Relaxed structures: I4/mmm Nd2O2Te(101) on Pmn21 Cu2MgSiSe4(010)

4 cells of Nd2O2Te(101) on 2 of Cu2MgSiSe4(010), with [010] along [100]; the film is strained by −2.2% and −3.7% in the plane and +1.4% along its normal. The learned potential PET-MAD placed the film on the substrate, for up to three pairs of terminations. DFT then relaxed up to 6 Å on each side of the interface, with the rest of the substrate held and the rest of the film rigid, and the same atoms of each slab alone.

The interface (32 Cu, 16 Mg, 40 Nd, 40 O, 64 Se, 16 Si and 20 Te atoms), relaxed in r2SCAN+rVV10:
228
Lattice="0 7.916 0 -12.9898 0 0 0 0 60.48" pbc="T T F"
Se -12.236 1.826 7.5
Se -5.741 1.826 7.5
Se -12.236 6.089 7.501
Se -5.741 6.089 7.501
Cu -10.071 1.979 8.319
Cu -3.576 1.979 8.319
Cu -10.074 5.93 8.323
Cu -3.579 5.93 8.323
Se -8.787 7.913 8.468
Se -2.292 7.913 8.468
Si -12.964 0 8.66
Si -6.469 0 8.66
Mg -12.835 3.958 8.838
Mg -6.34 3.958 8.838
Se -8.974 3.956 8.944
Se -2.479 3.956 8.944
Se -12.277 0.002 10.868
Se -5.782 0.002 10.868
Mg -9.687 7.915 10.893
Mg -3.192 7.915 10.893
Si -9.695 3.958 11.117
Si -3.2 3.958 11.117
Se -11.981 3.958 11.25
Se -5.486 3.958 11.25
Cu -6.499 1.954 12.065
Cu -0.004 1.954 12.065
Cu -6.499 5.962 12.065
Cu -0.004 5.962 12.065
Se -8.885 2.12 12.202
Se -2.39 2.12 12.202
Se -8.885 5.796 12.202
Se -2.39 5.796 12.202
Se -12.132 1.838 14.336
Se -5.637 1.838 14.336
Se -12.132 6.078 14.336
Se -5.637 6.078 14.336
Cu -9.746 2.004 14.473
Cu -3.251 2.004 14.473
Cu -9.746 5.912 14.473
Cu -3.251 5.912 14.473
Se -8.732 0 15.324
Se -2.237 0 15.324
Si -12.933 0 15.454
Si -6.438 0 15.454
Mg -12.912 3.958 15.607
Mg -6.417 3.958 15.607
Se -8.998 3.958 15.662
Se -2.503 3.958 15.662
Se -12.245 0 17.639
Se -5.75 0 17.639
Mg -9.665 0 17.694
Mg -3.17 0 17.694
Si -9.686 3.958 17.847
Si -3.191 3.958 17.847
Se -11.98 3.958 17.977
Se -5.485 3.958 17.977
Cu -6.499 1.954 18.828
Cu -0.004 1.954 18.828
Cu -6.499 5.962 18.828
Cu -0.004 5.962 18.828
Se -8.885 2.12 18.965
Se -2.39 2.12 18.965
Se -8.885 5.796 18.965
Se -2.39 5.796 18.965
Se -12.132 1.838 21.099
Se -5.637 1.838 21.099
Se -12.132 6.078 21.099
Se -5.637 6.078 21.099
Cu -9.746 2.004 21.236
Cu -3.251 2.004 21.236
Cu -9.746 5.912 21.236
Cu -3.251 5.912 21.236
Se -8.732 0 22.087
Se -2.237 0 22.087
Si -12.933 0 22.217
Si -6.438 0 22.217
Mg -12.912 3.958 22.37
Se -8.998 3.958 22.425
Mg -6.417 3.958 22.37
Se -2.503 3.958 22.425
Se -12.245 0 24.402
Se -5.75 0 24.402
Mg -9.665 0 24.457
Mg -3.17 0 24.457
Si -9.686 3.958 24.61
Si -3.191 3.958 24.61
Se -11.98 3.958 24.74
Se -5.485 3.958 24.74
Cu -6.499 1.954 25.591
Cu -0.004 1.954 25.591
Cu -6.499 5.962 25.591
Cu -0.004 5.962 25.591
Se -8.885 2.12 25.728
Se -2.39 2.12 25.728
Se -8.885 5.796 25.728
Se -2.39 5.796 25.728
Se -12.176 1.822 27.904
Se -5.649 1.85 27.864
Se -12.176 6.092 27.904
Se -5.649 6.066 27.864
Cu -9.802 1.983 27.965
Cu -3.266 2 27.988
Cu -9.802 5.933 27.965
Cu -3.266 5.914 27.988
Se -8.735 0 28.758
Se -2.275 -0.001 28.832
Si -6.446 0 28.956
Se -9.06 3.958 29.069
Si -12.98 7.915 29.074
Mg -12.977 3.957 29.153
Mg -6.466 3.958 29.164
Se -2.554 3.957 29.156
Mg -9.79 0 31.06
Se -5.751 0 31.165
Si -9.809 3.957 31.229
Mg -3.085 7.915 31.237
Se -12.383 7.912 31.319
Si -3.165 3.957 31.372
Se -12.091 3.955 31.542
Se -5.527 3.958 31.579
Cu -6.81 2 31.807
Cu -6.811 5.915 31.807
Se -9.056 2.129 32.401
Se -9.056 5.786 32.401
Se -2.463 2.126 32.538
Se -2.463 5.787 32.538
Cu -0.036 1.94 32.802
Cu -0.037 5.965 32.804
O -12.291 1.972 34.596
O -12.291 5.933 34.596
Nd -11.105 3.952 34.691
Nd -11.141 7.91 34.727
Nd -4.812 1.986 34.752
Nd -4.813 5.914 34.752
O -5.871 7.908 34.797
O -5.896 3.949 34.9
Te -2.462 7.91 35.875
Te -9.01 1.96 36.103
Te -2.511 3.953 36.062
Te -9.01 5.945 36.104
O -11.951 3.951 36.757
O -11.966 7.91 36.772
O -5.454 1.961 36.89
O -5.454 5.937 36.89
Nd -0.115 1.983 37.08
Nd -0.115 5.92 37.08
Nd -6.587 7.907 37.138
Nd -6.595 3.949 37.151
Nd -3.826 1.972 38.571
Nd -10.351 3.951 38.563
Nd -3.827 5.924 38.572
Nd -10.35 7.909 38.565
O -11.551 1.972 38.822
O -11.551 5.927 38.822
O -5.004 3.947 38.869
O -4.997 7.906 38.859
Te -7.915 1.94 39.844
Te -1.42 3.919 39.844
Te -7.915 5.898 39.844
Te -1.42 7.877 39.844
O -4.353 1.955 40.817
O -10.848 3.934 40.817
O -4.353 5.913 40.817
O -10.848 7.892 40.817
Nd -5.523 0.039 41.153
Nd -12.018 2.018 41.153
Nd -5.523 3.997 41.153
Nd -12.018 5.976 41.153
Nd -2.65 1.863 42.451
Nd -9.145 3.842 42.451
Nd -2.65 5.821 42.451
Nd -9.145 7.8 42.451
O -10.31 1.921 42.787
O -3.815 3.9 42.787
O -10.31 5.879 42.787
O -3.815 7.858 42.787
Te -6.745 1.94 43.758
Te -0.251 3.919 43.758
Te -6.745 5.898 43.758
Te -0.251 7.877 43.758
O -3.184 1.955 44.731
O -9.679 3.934 44.731
O -3.184 5.913 44.731
O -9.679 7.892 44.731
Nd -4.353 0.039 45.067
Nd -10.848 2.018 45.067
Nd -4.353 3.997 45.067
Nd -10.848 5.976 45.067
Nd -1.481 1.863 46.365
Nd -7.976 3.842 46.365
Nd -1.481 5.821 46.365
Nd -7.976 7.8 46.365
O -9.141 1.921 46.701
O -2.646 3.9 46.701
O -9.141 5.879 46.701
O -2.646 7.858 46.701
Te -5.576 1.94 47.672
Te -12.071 3.919 47.672
Te -5.576 5.898 47.672
Te -12.071 7.877 47.672
O -2.003 1.909 48.704
O -8.498 3.888 48.704
O -2.003 5.867 48.704
O -8.498 7.846 48.704
Nd -9.687 1.913 49.006
Nd -3.192 3.892 49.006
Nd -9.687 5.871 49.006
Nd -3.192 7.85 49.006
Nd -0.329 1.908 50.406
Nd -6.824 3.887 50.406
Nd -0.329 5.866 50.406
Nd -6.824 7.845 50.406
O -8.017 1.907 50.708
O -1.522 3.886 50.708
O -8.017 5.865 50.708
O -1.522 7.844 50.708
Te -4.511 1.908 51.734
Te -11.006 3.887 51.734
Te -4.511 5.866 51.734
Te -11.006 7.845 51.734
O -1.103 1.905 52.722
O -7.597 3.884 52.722
O -1.103 5.863 52.722
O -7.597 7.842 52.722
Nd -8.633 1.908 52.867
Nd -2.139 3.887 52.867
Nd -8.633 5.866 52.867
Nd -2.139 7.845 52.867

The strained slab of I4/mmm Nd2O2Te(101) alone (40 Nd, 40 O and 20 Te atoms), relaxed in r2SCAN+rVV10:
100
Lattice="0 7.916 0 -12.9898 0 0 0 0 32" pbc="T T F"
Nd -4.803 1.969 7.047
Nd -11.298 3.948 7.047
Nd -4.803 5.927 7.047
Nd -11.298 7.906 7.047
O -12.356 1.969 7.078
O -5.862 3.948 7.078
O -12.356 5.927 7.078
O -5.862 7.906 7.078
Te -9.006 1.97 8.178
Te -2.511 3.949 8.178
Te -9.006 5.928 8.178
Te -2.511 7.907 8.177
O -5.495 1.969 9.126
O -11.99 3.948 9.126
O -5.495 5.927 9.126
O -11.99 7.906 9.126
Nd -0.148 1.969 9.355
Nd -6.643 3.948 9.355
Nd -0.148 5.927 9.355
Nd -6.643 7.906 9.355
Nd -3.861 1.969 10.813
Nd -10.355 3.948 10.813
Nd -3.861 5.927 10.813
Nd -10.355 7.906 10.813
O -11.534 1.968 11.094
O -5.039 3.947 11.094
O -11.534 5.926 11.094
O -5.038 7.905 11.094
Te -7.937 1.939 12.084
Te -1.442 3.918 12.084
Te -7.937 5.897 12.084
Te -1.442 7.876 12.084
O -4.375 1.955 13.057
O -10.87 3.934 13.057
O -4.375 5.913 13.057
O -10.87 7.892 13.057
Nd -5.545 0.039 13.393
Nd -12.04 2.018 13.393
Nd -5.545 3.997 13.393
Nd -12.04 5.976 13.393
Nd -2.672 1.863 14.691
Nd -9.167 3.842 14.691
Nd -2.672 5.821 14.691
Nd -9.167 7.8 14.691
O -10.332 1.921 15.027
O -3.837 3.9 15.027
O -10.332 5.878 15.027
O -3.837 7.858 15.027
Te -6.768 1.939 15.998
Te -0.273 3.918 15.998
Te -6.768 5.897 15.998
Te -0.273 7.876 15.998
O -3.206 1.955 16.971
O -9.701 3.934 16.971
O -3.206 5.913 16.971
O -9.701 7.892 16.971
Nd -4.375 0.039 17.307
Nd -10.87 2.018 17.307
Nd -4.375 3.997 17.307
Nd -10.87 5.976 17.307
Nd -1.503 1.863 18.605
Nd -7.998 3.842 18.605
Nd -1.503 5.821 18.605
Nd -7.998 7.8 18.605
O -9.163 1.921 18.941
O -2.668 3.9 18.941
O -9.163 5.878 18.941
O -2.668 7.858 18.941
Te -5.598 1.939 19.912
Te -12.093 3.918 19.912
Te -5.598 5.897 19.912
Te -12.093 7.876 19.912
O -2.025 1.908 20.944
O -8.52 3.887 20.944
O -2.025 5.866 20.944
O -8.52 7.845 20.944
Nd -9.709 1.912 21.246
Nd -3.214 3.891 21.246
Nd -9.709 5.87 21.246
Nd -3.214 7.849 21.246
Nd -0.351 1.908 22.646
Nd -6.846 3.887 22.646
Nd -0.351 5.866 22.646
Nd -6.846 7.845 22.646
O -8.04 1.906 22.948
O -1.545 3.885 22.948
O -8.04 5.864 22.948
O -1.545 7.843 22.948
Te -4.533 1.908 23.974
Te -11.028 3.887 23.974
Te -4.533 5.866 23.974
Te -11.028 7.845 23.974
O -1.125 1.905 24.962
O -7.62 3.884 24.962
O -1.125 5.863 24.962
O -7.62 7.842 24.962
Nd -8.656 1.907 25.107
Nd -2.161 3.886 25.107
Nd -8.656 5.865 25.107
Nd -2.161 7.844 25.107
